Relaxed crystal structures

Mg2HfAs (P4/nmm), relaxed in r2SCAN+rVV10:
{"group": "P4/nmm", "origin": 2, "cell": {"a": 3.678, "c": 12.364}, "sites": [["Mg", "2c", 0.25, 0.25, 0.073], ["Mg", "2c", 0.25, 0.25, 0.802], ["Hf", "2c", 0.25, 0.25, 0.3569], ["As", "2c", 0.25, 0.25, 0.5853]]}

Mg2HfAs (P-3m1), relaxed in r2SCAN+rVV10:
{"group": "P-3m1", "cell": {"a": 3.598, "c": 16.395}, "sites": [["Hf", "2d", "1/3", "2/3", 0.0739], ["As", "2c", 0, 0, 0.1745], ["Mg", "2d", "1/3", "2/3", 0.2743], ["Mg", "2d", "2/3", "1/3", 0.4265]]}

Mg2HfAs (P3), relaxed in r2SCAN+rVV10:
{"group": "P3", "cell": {"a": 6.448, "c": 42.745}, "sites": [["Hf", "3d", 0.314, 0.0034, 0], ["As", "3d", 0.6569, -0.0017, 0.0377], ["Hf", "3d", 0.3309, 0.0007, 0.0777], ["As", "1a", 0, 0, 0.1139], ["As", "1b", "1/3", "2/3", 0.1135], ["As", "1c", "2/3", "1/3", 0.1136], ["Hf", "3d", 0.6666, 0, 0.1499], ["As", "3d", 0.3333, 0, 0.1893], ["Hf", "3d", 0.6667, -0.0001, 0.229], ["As", "1a", 0, 0, 0.2646], ["As", "1b", "1/3", "2/3", 0.2647], ["As", "1c", "2/3", "1/3", 0.2647], ["Hf", "3d", 0.3327, -0.0002, 0.3006], ["As", "3d", 0.6663, 0.0002, 0.3399], ["Hf", "3d", 0.3354, -0.0008, 0.3795], ["As", "1a", 0, 0, 0.4141], ["As", "1b", "1/3", "2/3", 0.4171], ["As", "1c", "2/3", "1/3", 0.4166], ["Mg", "1a", 0, 0, 0.4732], ["Mg", "3d", 0.4915, 0.0028, 0.4624], ["Mg", "1b", "1/3", "2/3", 0.5236], ["Mg", "3d", 0.83, 0.6578, 0.5251], ["Mg", "1a", 0, 0, 0.5835], ["Mg", "3d", 0.4991, -0.0018, 0.584], ["Mg", "1b", "1/3", "2/3", 0.6433], ["Mg", "3d", 0.8335, 0.6669, 0.6432], ["Mg", "1a", 0, 0, 0.7026], ["Mg", "3d", 0.5001, 0.0004, 0.7027], ["Mg", "1b", "1/3", "2/3", 0.762], ["Mg", "3d", 0.8335, 0.6669, 0.762], ["Mg", "1a", 0, 0, 0.8215], ["Mg", "3d", 0.5026, 0.0003, 0.8213], ["Mg", "1b", "1/3", "2/3", 0.8801], ["Mg", "3d", 0.8195, 0.6674, 0.8812], ["Mg", "1a", 0, 0, 0.9435], ["Mg", "3d", 0.5479, -0.0014, 0.941]]}

Mg2HfAs (Pbcm), relaxed in r2SCAN+rVV10:
{"group": "Pbcm", "cell": {"a": 59.323, "b": 5.391, "c": 5.327}, "sites": [["Hf", "4d", 0.0237, -0.0001, 0.25], ["As", "4d", 0.0221, 0.4999, 0.25], ["Hf", "4d", 0.0676, 0.5004, 0.25], ["As", "4d", 0.0686, 0.0003, 0.25], ["Hf", "4d", 0.1136, -0.0011, 0.25], ["As", "4d", 0.1137, 0.4992, 0.25], ["Hf", "4d", 0.1598, 0.5028, 0.25], ["As", "4d", 0.1587, 0.0017, 0.25], ["Hf", "4d", 0.2027, -0.0139, 0.25], ["As", "4d", 0.2054, 0.4861, 0.25], ["Mg", "4d", 0.248, 0.5887, 0.25], ["Mg", "4d", 0.2719, 0.0837, 0.25], ["Mg", "4d", 0.2994, 0.5809, 0.25], ["Mg", "4d", 0.326, 0.081, 0.25], ["Mg", "4d", 0.3528, 0.5811, 0.25], ["Mg", "4d", 0.3795, 0.0811, 0.25], ["Mg", "4d", 0.4062, 0.5812, 0.25], ["Mg", "4d", 0.433, 0.081, 0.25], ["Mg", "4d", 0.4598, 0.5806, 0.25], ["Mg", "4d", 0.4866, 0.0809, 0.25]]}

HfAs (P63/mmc), no spin, relaxed in r2SCAN+rVV10:
{"group": "P6_3/mmc", "cell": {"a": 3.779, "c": 12.658}, "sites": [["Hf", "4f", "1/3", "2/3", 0.1171], ["As", "2a", 0, 0, 0], ["As", "2d", "1/3", "2/3", 0.75]]}

Mg2HfAs (Pm), relaxed in r2SCAN+rVV10:
{"group": "Pm", "cell": {"a": 6.598, "b": 3.742, "c": 68.319, "beta": 90.38}, "sites": [["Hf", "1a", 0.3333, 0, 0], ["Hf", "1b", 0.8593, 0.5, 0.0028], ["As", "1a", 0.6754, 0, 0.0242], ["As", "1b", 0.187, 0.5, 0.0252], ["Hf", "1a", 0.3562, 0, 0.0496], ["Hf", "1b", 0.8466, 0.5, 0.0496], ["As", "1a", 0.0224, 0, 0.0713], ["As", "1b", 0.521, 0.5, 0.0719], ["Hf", "1a", 0.6935, 0, 0.0938], ["Hf", "1b", 0.1902, 0.5, 0.0938], ["As", "1a", 0.362, 0, 0.1182], ["As", "1b", 0.8622, 0.5, 0.1183], ["Hf", "1a", 0.6946, 0, 0.1428], ["Hf", "1b", 0.1963, 0.5, 0.1428], ["As", "1a", 0.0281, 0, 0.1645], ["As", "1b", 0.5283, 0.5, 0.1647], ["Hf", "1a", 0.3606, 0, 0.1864], ["Hf", "1b", 0.8616, 0.5, 0.1864], ["As", "1a", 0.6943, 0, 0.211], ["As", "1b", 0.1942, 0.5, 0.211], ["Hf", "1a", 0.3649, 0, 0.2356], ["Hf", "1b", 0.8639, 0.5, 0.2356], ["As", "1a", 0.0347, 0, 0.2574], ["As", "1b", 0.5344, 0.5, 0.2575], ["Hf", "1a", 0.7052, 0, 0.2792], ["Hf", "1b", 0.2043, 0.5, 0.2792], ["As", "1a", 0.3749, 0, 0.3038], ["As", "1b", 0.8749, 0.5, 0.3038], ["Hf", "1a", 0.707, 0, 0.3283], ["Hf", "1b", 0.2093, 0.5, 0.3284], ["As", "1a", 0.0402, 0, 0.3501], ["As", "1b", 0.5419, 0.5, 0.3504], ["Hf", "1a", 0.3709, 0, 0.3722], ["Hf", "1b", 0.8769, 0.5, 0.3723], ["As", "1a", 0.7058, 0, 0.3963], ["As", "1b", 0.2083, 0.5, 0.3969], ["Hf", "1a", 0.3853, 0, 0.4211], ["Hf", "1b", 0.8666, 0.5, 0.4211], ["As", "1a", 0.05, 0, 0.4417], ["As", "1b", 0.5455, 0.5, 0.446], ["Mg", "1a", 0.3178, 0, 0.4694], ["Mg", "1a", 0.7821, 0, 0.4681], ["Mg", "1b", 0.0545, 0.5, 0.497], ["Mg", "1b", 0.561, 0.5, 0.4972], ["Mg", "1a", 0.3101, 0, 0.5233], ["Mg", "1a", 0.8122, 0, 0.5237], ["Mg", "1b", 0.064, 0.5, 0.55], ["Mg", "1b", 0.5634, 0.5, 0.5498], ["Mg", "1a", 0.3157, 0, 0.576], ["Mg", "1a", 0.8156, 0, 0.576], ["Mg", "1b", 0.0668, 0.5, 0.6023], ["Mg", "1b", 0.5679, 0.5, 0.6022], ["Mg", "1a", 0.3191, 0, 0.6286], ["Mg", "1a", 0.8186, 0, 0.6287], ["Mg", "1b", 0.0705, 0.5, 0.655], ["Mg", "1b", 0.5703, 0.5, 0.655], ["Mg", "1a", 0.3217, 0, 0.6814], ["Mg", "1a", 0.822, 0, 0.6814], ["Mg", "1b", 0.0733, 0.5, 0.7077], ["Mg", "1b", 0.5734, 0.5, 0.7076], ["Mg", "1a", 0.3251, 0, 0.7339], ["Mg", "1a", 0.8247, 0, 0.7339], ["Mg", "1b", 0.0768, 0.5, 0.7601], ["Mg", "1b", 0.5763, 0.5, 0.7602], ["Mg", "1a", 0.328, 0, 0.7865], ["Mg", "1a", 0.8283, 0, 0.7864], ["Mg", "1b", 0.0792, 0.5, 0.8128], ["Mg", "1b", 0.5805, 0.5, 0.8128], ["Mg", "1a", 0.3318, 0, 0.8389], ["Mg", "1a", 0.8315, 0, 0.8392], ["Mg", "1b", 0.0849, 0.5, 0.8651], ["Mg", "1b", 0.582, 0.5, 0.8653], ["Mg", "1a", 0.3341, 0, 0.8917], ["Mg", "1a", 0.8364, 0, 0.891], ["Mg", "1b", 0.0784, 0.5, 0.918], ["Mg", "1b", 0.5958, 0.5, 0.9176], ["Mg", "1a", 0.3426, 0, 0.942], ["Mg", "1a", 0.835, 0, 0.9468], ["Mg", "1b", 0.1146, 0.5, 0.9681], ["Mg", "1b", 0.564, 0.5, 0.9697]]}

Mg2HfAs (Pmm2), relaxed in r2SCAN+rVV10:
{"group": "Pmm2", "cell": {"a": 3.727, "b": 68.171, "c": 6.61}, "sites": [["As", "1a", 0, 0, 0.6667], ["As", "1c", 0.5, 0, 0.1667], ["Hf", "2g", 0, 0.0247, 0.3358], ["Hf", "2h", 0.5, 0.0247, 0.8359], ["As", "2g", 0, 0.0466, 0.0052], ["As", "2h", 0.5, 0.0466, 0.5051], ["Hf", "2g", 0, 0.0684, 0.6746], ["Hf", "2h", 0.5, 0.0684, 0.1746], ["As", "2g", 0, 0.0931, 0.3435], ["As", "2h", 0.5, 0.0931, 0.8436], ["Hf", "2g", 0, 0.1177, 0.6745], ["Hf", "2h", 0.5, 0.1177, 0.1746], ["As", "2g", 0, 0.1398, 0.005], ["As", "2h", 0.5, 0.1397, 0.5052], ["Hf", "2g", 0, 0.1617, 0.3374], ["Hf", "2h", 0.5, 0.1618, 0.8336], ["As", "2g", 0, 0.1868, 0.6679], ["As", "2h", 0.5, 0.1864, 0.1652], ["Hf", "2g", 0, 0.2095, 0.3301], ["Hf", "2h", 0.5, 0.211, 0.8438], ["As", "2g", 0, 0.2357, 0.0295], ["Mg", "2g", 0, 0.2415, 0.6325], ["Mg", "2h", 0.5, 0.2514, 0.3157], ["Mg", "2h", 0.5, 0.2638, 0.8797], ["Mg", "2g", 0, 0.2878, 0.1373], ["Mg", "2g", 0, 0.2863, 0.5957], ["Mg", "2h", 0.5, 0.3155, 0.3739], ["Mg", "2h", 0.5, 0.3132, 0.8663], ["Mg", "2g", 0, 0.3407, 0.1164], ["Mg", "2g", 0, 0.3414, 0.6272], ["Mg", "2h", 0.5, 0.3671, 0.3712], ["Mg", "2h", 0.5, 0.3679, 0.8744], ["Mg", "2g", 0, 0.394, 0.1251], ["Mg", "2g", 0, 0.3938, 0.6216], ["Mg", "2h", 0.5, 0.4205, 0.3738], ["Mg", "2h", 0.5, 0.4203, 0.8738], ["Mg", "2g", 0, 0.447, 0.1237], ["Mg", "2g", 0, 0.447, 0.6244], ["Mg", "2h", 0.5, 0.4735, 0.3737], ["Mg", "2h", 0.5, 0.4736, 0.8745], ["Mg", "1b", 0, 0.5, 0.1243], ["Mg", "1b", 0, 0.5, 0.6239]]}

Mg2HfAs (Cmcm), relaxed in r2SCAN+rVV10:
{"group": "Cmcm", "cell": {"a": 3.705, "b": 10.202, "c": 8.119}, "sites": [["Hf", "4c", 0, 0.0486, 0.25], ["As", "4c", 0, 0.7464, 0.25], ["Mg", "8f", 0, 0.3662, 0.0563]]}

Mg3Hf (Pm-3m), no spin, relaxed in r2SCAN+rVV10:
{"group": "Pm-3m", "cell": {"a": 4.409}, "sites": [["Hf", "1a", 0, 0, 0], ["Mg", "3c", 0, 0.5, 0.5]]}

Mg2HfAs (Pm), relaxed in r2SCAN+rVV10:
{"group": "Pm", "cell": {"a": 6.563, "b": 3.709, "c": 69.847, "beta": 91.35}, "sites": [["As", "1a", 0, 0, -0.002], ["As", "1b", 0.506, 0.5, 0.0024], ["Hf", "1a", 0.3273, 0, 0.0227], ["Hf", "1b", 0.8486, 0.5, 0.0226], ["As", "1a", 0.677, 0, 0.0461], ["As", "1b", 0.1754, 0.5, 0.0471], ["Hf", "1a", 0.3598, 0, 0.0705], ["Hf", "1b", 0.8428, 0.5, 0.0705], ["As", "1a", 0.028, 0, 0.0912], ["As", "1b", 0.5223, 0.5, 0.0937], ["Hf", "1a", 0.7183, 0, 0.1145], ["Hf", "1b", 0.1772, 0.5, 0.1142], ["As", "1a", 0.3744, 0, 0.1362], ["As", "1b", 0.8741, 0.5, 0.1406], ["Hf", "1a", 0.6707, 0, 0.1631], ["Hf", "1b", 0.2505, 0.5, 0.1619], ["Hf", "1a", 0.3459, 0, 0.1971], ["Hf", "1b", 0.9214, 0.5, 0.1957], ["As", "1a", 0.7208, 0, 0.2187], ["As", "1b", 0.219, 0.5, 0.2226], ["Hf", "1a", 0.4136, 0, 0.2449], ["Hf", "1b", 0.8788, 0.5, 0.2446], ["As", "1a", 0.0712, 0, 0.2656], ["As", "1b", 0.5671, 0.5, 0.2676], ["Hf", "1a", 0.7491, 0, 0.2884], ["Hf", "1b", 0.2371, 0.5, 0.2884], ["As", "1a", 0.4175, 0, 0.3122], ["As", "1b", 0.9187, 0.5, 0.3127], ["Hf", "1a", 0.7518, 0, 0.3365], ["Hf", "1b", 0.2588, 0.5, 0.3366], ["As", "1a", 0.0904, 0, 0.3579], ["As", "1b", 0.5931, 0.5, 0.3585], ["Hf", "1a", 0.4245, 0, 0.3799], ["Hf", "1b", 0.9321, 0.5, 0.3799], ["As", "1a", 0.7641, 0, 0.4035], ["As", "1b", 0.2666, 0.5, 0.4042], ["Hf", "1a", 0.4483, 0, 0.428], ["Hf", "1b", 0.9297, 0.5, 0.4279], ["As", "1a", 0.117, 0, 0.4483], ["As", "1b", 0.6134, 0.5, 0.4525], ["Mg", "1a", 0.3901, 0, 0.4754], ["Mg", "1a", 0.8547, 0, 0.4743], ["Mg", "1b", 0.1321, 0.5, 0.5029], ["Mg", "1b", 0.6378, 0.5, 0.5031], ["Mg", "1a", 0.3917, 0, 0.5292], ["Mg", "1a", 0.8942, 0, 0.5295], ["Mg", "1b", 0.1501, 0.5, 0.5558], ["Mg", "1b", 0.6499, 0.5, 0.5555], ["Mg", "1a", 0.4066, 0, 0.5817], ["Mg", "1a", 0.9063, 0, 0.5817], ["Mg", "1b", 0.1621, 0.5, 0.6078], ["Mg", "1b", 0.6632, 0.5, 0.6077], ["Mg", "1a", 0.419, 0, 0.6338], ["Mg", "1a", 0.9186, 0, 0.6339], ["Mg", "1b", 0.1751, 0.5, 0.6599], ["Mg", "1b", 0.6748, 0.5, 0.6599], ["Mg", "1a", 0.4313, 0, 0.6861], ["Mg", "1a", 0.9312, 0, 0.6861], ["Mg", "1b", 0.1875, 0.5, 0.7123], ["Mg", "1b", 0.6878, 0.5, 0.7123], ["Mg", "1a", 0.4444, 0, 0.7385], ["Mg", "1a", 0.9442, 0, 0.7385], ["Mg", "1b", 0.2012, 0.5, 0.7646], ["Mg", "1b", 0.7009, 0.5, 0.7646], ["Mg", "1a", 0.458, 0, 0.7908], ["Mg", "1a", 0.958, 0, 0.7908], ["Mg", "1b", 0.2147, 0.5, 0.8168], ["Mg", "1b", 0.7151, 0.5, 0.8169], ["Mg", "1a", 0.4713, 0, 0.8429], ["Mg", "1a", 0.9724, 0, 0.843], ["Mg", "1b", 0.2287, 0.5, 0.869], ["Mg", "1b", 0.7288, 0.5, 0.869], ["Mg", "1a", 0.4855, 0, 0.8949], ["Mg", "1a", 0.9851, 0, 0.8952], ["Mg", "1b", 0.2423, 0.5, 0.9212], ["Mg", "1b", 0.7405, 0.5, 0.9215], ["Mg", "1a", 0.4936, 0, 0.9477], ["Mg", "1a", 0.9994, 0, 0.9476], ["Mg", "1b", 0.2309, 0.5, 0.9764], ["Mg", "1b", 0.7648, 0.5, 0.9752]]}

Mg2HfAs (P2/m), relaxed in r2SCAN+rVV10:
{"group": "P2/m", "cell": {"a": 6.573, "b": 3.73, "c": 68.906, "beta": 90.87}, "sites": [["Mg", "1a", 0, 0, 0], ["Mg", "1e", 0.5, 0.5, 0], ["As", "2m", 0.3362, 0, 0.0241], ["As", "2n", 0.8362, 0.5, 0.0241], ["Hf", "2m", 0.672, 0, 0.0473], ["Hf", "2n", 0.1724, 0.5, 0.0473], ["As", "2m", 0.0072, 0, 0.0698], ["As", "2n", 0.5075, 0.5, 0.0699], ["Hf", "2m", 0.3415, 0, 0.0921], ["Hf", "2n", 0.8433, 0.5, 0.092], ["As", "2m", 0.6778, 0, 0.1162], ["As", "2n", 0.1779, 0.5, 0.1164], ["Hf", "2m", 0.3524, 0, 0.1406], ["Hf", "2n", 0.8481, 0.5, 0.1407], ["As", "2m", 0.0231, 0, 0.1623], ["As", "2n", 0.5216, 0.5, 0.163], ["Hf", "2m", 0.6999, 0, 0.1846], ["Hf", "2n", 0.189, 0.5, 0.1845], ["As", "2m", 0.3608, 0, 0.2087], ["As", "2n", 0.8727, 0.5, 0.2099], ["Hf", "2m", 0.6897, 0, 0.2312], ["Hf", "2n", 0.2185, 0.5, 0.2339], ["Mg", "2m", 0.4404, 0, 0.2658], ["Mg", "2m", 0.9881, 0, 0.2642], ["Mg", "2n", 0.7207, 0.5, 0.2876], ["Mg", "2n", 0.2134, 0.5, 0.2919], ["Mg", "2m", 0.479, 0, 0.316], ["Mg", "2m", 0.9633, 0, 0.3165], ["Mg", "2n", 0.7241, 0.5, 0.343], ["Mg", "2n", 0.2265, 0.5, 0.3424], ["Mg", "2m", 0.4781, 0, 0.369], ["Mg", "2m", 0.9806, 0, 0.3687], ["Mg", "2n", 0.7338, 0.5, 0.3948], ["Mg", "2n", 0.2331, 0.5, 0.3951], ["Mg", "2m", 0.4885, 0, 0.4211], ["Mg", "2m", 0.9868, 0, 0.4212], ["Mg", "2n", 0.7415, 0.5, 0.4475], ["Mg", "2n", 0.242, 0.5, 0.4474], ["Mg", "2m", 0.4956, 0, 0.4738], ["Mg", "2m", 0.996, 0, 0.4737], ["Mg", "2n", 0.2499, 0.5, 0.5]]}

Mg2HfAs (Pm), relaxed in r2SCAN+rVV10:
{"group": "Pm", "cell": {"a": 6.577, "b": 3.735, "c": 69.017, "beta": 89.92}, "sites": [["Hf", "1a", 0.32, 0, 0], ["Hf", "1b", 0.8456, 0.5, 0.0028], ["As", "1a", 0.6602, 0, 0.024], ["As", "1b", 0.1718, 0.5, 0.025], ["Hf", "1a", 0.3385, 0, 0.0492], ["Hf", "1b", 0.8294, 0.5, 0.0492], ["As", "1a", 0.003, 0, 0.0708], ["As", "1b", 0.5017, 0.5, 0.0714], ["Hf", "1a", 0.6721, 0, 0.0931], ["Hf", "1b", 0.1689, 0.5, 0.0931], ["As", "1a", 0.3385, 0, 0.1173], ["As", "1b", 0.8387, 0.5, 0.1174], ["Hf", "1a", 0.6693, 0, 0.1417], ["Hf", "1b", 0.1708, 0.5, 0.1417], ["As", "1a", 0.0011, 0, 0.1633], ["As", "1b", 0.5013, 0.5, 0.1634], ["Hf", "1a", 0.3321, 0, 0.185], ["Hf", "1b", 0.8328, 0.5, 0.185], ["As", "1a", 0.6637, 0, 0.2094], ["As", "1b", 0.1637, 0.5, 0.2094], ["Hf", "1a", 0.3319, 0, 0.2338], ["Hf", "1b", 0.8314, 0.5, 0.2338], ["As", "1a", -0.0001, 0, 0.2554], ["As", "1b", 0.4998, 0.5, 0.2555], ["Hf", "1a", 0.6683, 0, 0.2771], ["Hf", "1b", 0.168, 0.5, 0.2771], ["As", "1a", 0.3361, 0, 0.3015], ["As", "1b", 0.8362, 0.5, 0.3015], ["Hf", "1a", 0.6671, 0, 0.3258], ["Hf", "1b", 0.1678, 0.5, 0.3258], ["As", "1a", -0.0016, 0, 0.3475], ["As", "1b", 0.4989, 0.5, 0.3477], ["Hf", "1a", 0.3288, 0, 0.3694], ["Hf", "1b", 0.831, 0.5, 0.3694], ["As", "1a", 0.6605, 0, 0.3934], ["As", "1b", 0.1621, 0.5, 0.3937], ["Hf", "1a", 0.3331, 0, 0.4181], ["Hf", "1b", 0.8265, 0.5, 0.4175], ["As", "1a", -0.0009, 0, 0.4403], ["As", "1b", 0.4963, 0.5, 0.4412], ["Mg", "1a", 0.3202, 0, 0.4659], ["Mg", "1b", 0.8379, 0.5, 0.4628], ["Mg", "1b", 0.0864, 0.5, 0.499], ["Mg", "1b", 0.5774, 0.5, 0.4983], ["Mg", "1a", 0.3347, 0, 0.5253], ["Mg", "1a", 0.832, 0, 0.5255], ["Mg", "1b", 0.0836, 0.5, 0.5518], ["Mg", "1b", 0.5847, 0.5, 0.5519], ["Mg", "1a", 0.3342, 0, 0.5779], ["Mg", "1a", 0.8349, 0, 0.578], ["Mg", "1b", 0.0846, 0.5, 0.604], ["Mg", "1b", 0.5848, 0.5, 0.6039], ["Mg", "1a", 0.3351, 0, 0.6302], ["Mg", "1a", 0.8345, 0, 0.6302], ["Mg", "1b", 0.0848, 0.5, 0.6564], ["Mg", "1b", 0.5846, 0.5, 0.6564], ["Mg", "1a", 0.3343, 0, 0.6827], ["Mg", "1a", 0.8345, 0, 0.6827], ["Mg", "1b", 0.084, 0.5, 0.7089], ["Mg", "1b", 0.5841, 0.5, 0.7089], ["Mg", "1a", 0.3338, 0, 0.735], ["Mg", "1a", 0.8335, 0, 0.735], ["Mg", "1b", 0.0833, 0.5, 0.7612], ["Mg", "1b", 0.5831, 0.5, 0.7612], ["Mg", "1a", 0.3326, 0, 0.7875], ["Mg", "1a", 0.8328, 0, 0.7874], ["Mg", "1b", 0.0814, 0.5, 0.8137], ["Mg", "1b", 0.5829, 0.5, 0.8136], ["Mg", "1a", 0.332, 0, 0.8396], ["Mg", "1a", 0.8315, 0, 0.8399], ["Mg", "1b", 0.0826, 0.5, 0.8657], ["Mg", "1b", 0.5799, 0.5, 0.8659], ["Mg", "1a", 0.3295, 0, 0.8921], ["Mg", "1a", 0.832, 0, 0.8915], ["Mg", "1b", 0.0724, 0.5, 0.9184], ["Mg", "1b", 0.5884, 0.5, 0.9179], ["Mg", "1a", 0.3337, 0, 0.9424], ["Mg", "1a", 0.826, 0, 0.9468], ["Mg", "1b", 0.1028, 0.5, 0.9683], ["Mg", "1b", 0.5539, 0.5, 0.9699]]}

HfAs (Fm-3m), no spin, relaxed in r2SCAN+rVV10:
{"group": "Fm-3m", "cell": {"a": 5.381}, "sites": [["Hf", "4a", 0, 0, 0], ["As", "4b", 0.5, 0.5, 0.5]]}

Mg2HfAs (P4/nmm), relaxed in r2SCAN+rVV10:
{"group": "P4/nmm", "origin": 2, "cell": {"a": 4.103, "c": 9.637}, "sites": [["Hf", "2b", 0.75, 0.25, 0.5], ["As", "2c", 0.25, 0.25, 0.709], ["Mg", "2c", 0.25, 0.25, 0.253], ["Mg", "2a", 0.75, 0.25, 0]]}

Mg2HfAs (P2/m), relaxed in r2SCAN+rVV10:
{"group": "P2/m", "cell": {"a": 11.183, "b": 3.604, "c": 24.722, "beta": 91.5}, "sites": [["Mg", "2m", 0.0361, 0, 0.0805], ["Mg", "2m", 0.1319, 0, 0.4999], ["Mg", "2m", 0.1612, 0, 0.1923], ["Mg", "2m", 0.2345, 0, 0.8957], ["Mg", "2m", 0.3626, 0, 0.0131], ["Mg", "2m", 0.4453, 0, 0.1793], ["Mg", "2n", 0.0615, 0.5, 0.8189], ["Mg", "2n", 0.1397, 0.5, 0.9882], ["Mg", "2n", 0.2644, 0.5, 0.105], ["Mg", "2n", 0.3312, 0.5, 0.8064], ["Mg", "2n", 0.3484, 0.5, 0.4999], ["Mg", "2n", 0.4605, 0.5, 0.9186], ["Hf", "2m", 0.0062, 0, 0.616], ["Hf", "2m", 0.3267, 0, 0.3859], ["Hf", "2m", 0.3392, 0, 0.6129], ["Hf", "2n", 0.1552, 0.5, 0.3065], ["Hf", "2n", 0.1764, 0.5, 0.6929], ["Hf", "2n", 0.4873, 0.5, 0.3071], ["As", "2m", 0.0159, 0, 0.7302], ["As", "2m", 0.3215, 0, 0.2732], ["As", "2m", 0.3463, 0, 0.7252], ["As", "2n", 0.1603, 0.5, 0.4186], ["As", "2n", 0.1685, 0.5, 0.5812], ["As", "2n", 0.4951, 0.5, 0.4178]]}
